Relaxed structures: P21/c La2Si2O7(011) on I41/a CaZnF4(001)

1 cell of La2Si2O7(011) on 3 of CaZnF4(001), with [100] along [100]; the film is strained by −0.4% and −3.4% in the plane and +1.6% along its normal. The learned potential PET-MAD placed the film on the substrate, for up to three pairs of terminations. DFT then relaxed up to 6 Å on each side of the interface, with the rest of the substrate held and the rest of the film rigid, and the same atoms of each slab alone.

The strained slab of P21/c La2Si2O7(011) alone (24 La, 84 O and 24 Si atoms), relaxed in r2SCAN+rVV10:
132
Lattice="5.2394 0 0 0 15.7183 0 0 0 35.84" pbc="T T F"
La 2.544 2.855 7.094
O 4.053 4.53 7.341
La 2.566 12.626 7.384
O 1.418 4.796 7.586
O 0.083 12.297 7.568
O 0.717 1.707 7.71
O 2.751 10.637 8.052
Si 0.017 4.737 8.412
La 2.748 6.732 8.419
O 3.871 14.169 8.604
O 1.341 14.204 8.661
O 3.53 1.725 8.762
Si 5.233 13.336 8.807
Si 5.123 1.936 9.091
O 4.98 6.132 9.148
O 1.424 8.565 9.074
Si 2.635 9.619 9.294
O 3.91 8.634 9.427
O 0.102 3.515 9.493
La 2.598 15.587 10.1
O 0.323 1 10.322
O 5.226 12.713 10.345
O 2.296 6.364 10.555
O 2.474 10.504 10.666
La 0.079 7.644 11.054
O 2.79 4.025 11.619
Si 5.192 13.556 11.743
O 3.971 14.617 11.782
Si 2.613 5.614 11.941
O 2.922 1.373 11.96
O 1.291 14.456 11.983
Si 2.597 10.027 12.204
O 3.937 6.225 12.646
O 1.405 8.98 12.609
O 3.962 9.236 12.602
Si 2.755 2.803 12.667
La 0.044 0.861 12.75
O 1.372 5.965 12.914
O 4.942 12.704 13.091
O 2.378 11.263 13.205
O 1.411 2.761 13.551
O 3.963 2.879 13.756
La 2.688 13.582 13.899
La 0.084 10.676 14.096
La 2.673 7.681 14.345
La 0.067 4.774 14.545
O 4.032 15.473 14.688
O 1.347 15.591 14.889
O 0.375 7.093 15.234
O 3.058 5.655 15.353
O 1.386 12.392 15.529
La 2.711 1.773 15.697
O 4.035 9.121 15.84
O 4.059 12.136 15.788
Si 5.237 15.534 15.799
O 1.363 9.352 15.878
Si 0.15 8.321 16.247
O 1.436 3.887 16.403
Si 0.151 12.706 16.522
O 4.998 1.181 16.607
O 4.021 3.772 16.75
Si 2.765 4.779 16.67
O 5.229 14.291 16.833
La 2.697 10.795 17.353
O 0.17 7.87 17.805
O 0.464 11.898 17.875
O 2.328 1.635 17.964
O 2.609 5.657 18.03
La 0.087 2.734 18.482
O 2.795 14.957 19.005
O 4.007 9.763 19.088
Si 0.02 8.75 19.165
O 3.03 12.348 19.224
Si 2.635 0.823 19.316
O 1.352 9.64 19.428
Si 2.633 5.207 19.587
O 3.969 1.389 20.049
O 1.422 4.171 19.956
O 3.99 4.409 19.995
Si 2.788 13.71 20.036
La 0.072 11.752 20.143
O 1.4 1.138 20.307
O 4.97 7.877 20.485
O 2.406 6.436 20.598
O 1.439 13.653 20.945
O 3.99 13.77 21.149
La 2.716 8.754 21.292
La 0.112 5.849 21.489
La 2.7 2.854 21.739
La 0.095 15.666 21.938
O 4.06 10.646 22.081
O 1.374 10.764 22.282
O 0.403 2.266 22.627
O 3.086 0.828 22.747
O 1.413 7.565 22.922
La 2.738 12.665 23.091
O 4.062 4.294 23.233
O 4.087 7.309 23.181
Si 0.025 10.707 23.193
O 1.391 4.525 23.272
Si 0.18 3.492 23.64
O 1.494 14.788 23.834
Si 0.171 7.895 23.902
O 5.098 12.129 23.905
O 4.054 14.631 24.049
Si 2.83 15.687 24.086
O 5.238 9.48 24.221
La 2.706 5.869 24.812
O 0.273 3.011 25.172
O 0.472 7.145 25.291
O 2.784 0.809 25.48
O 2.458 12.54 25.497
La 0.189 13.666 25.758
O 2.731 10.018 26.275
O 4.112 4.892 26.436
Si 0.142 3.896 26.545
O 1.362 4.942 26.746
O 3.045 7.403 26.682
Si 2.896 11.59 26.714
Si 2.798 0.202 27.024
O 4.475 11.828 27.082
O 1.473 15.017 27.182
O 4.186 15.133 27.229
La 0.029 6.789 27.437
Si 2.759 8.816 27.383
O 0.029 2.856 27.767
O 2.033 11.783 28.078
O 2.656 1.252 28.244
O 1.328 8.786 28.152
La 0.268 0.901 28.5
O 3.935 9.038 28.48
La 0.211 10.696 28.762
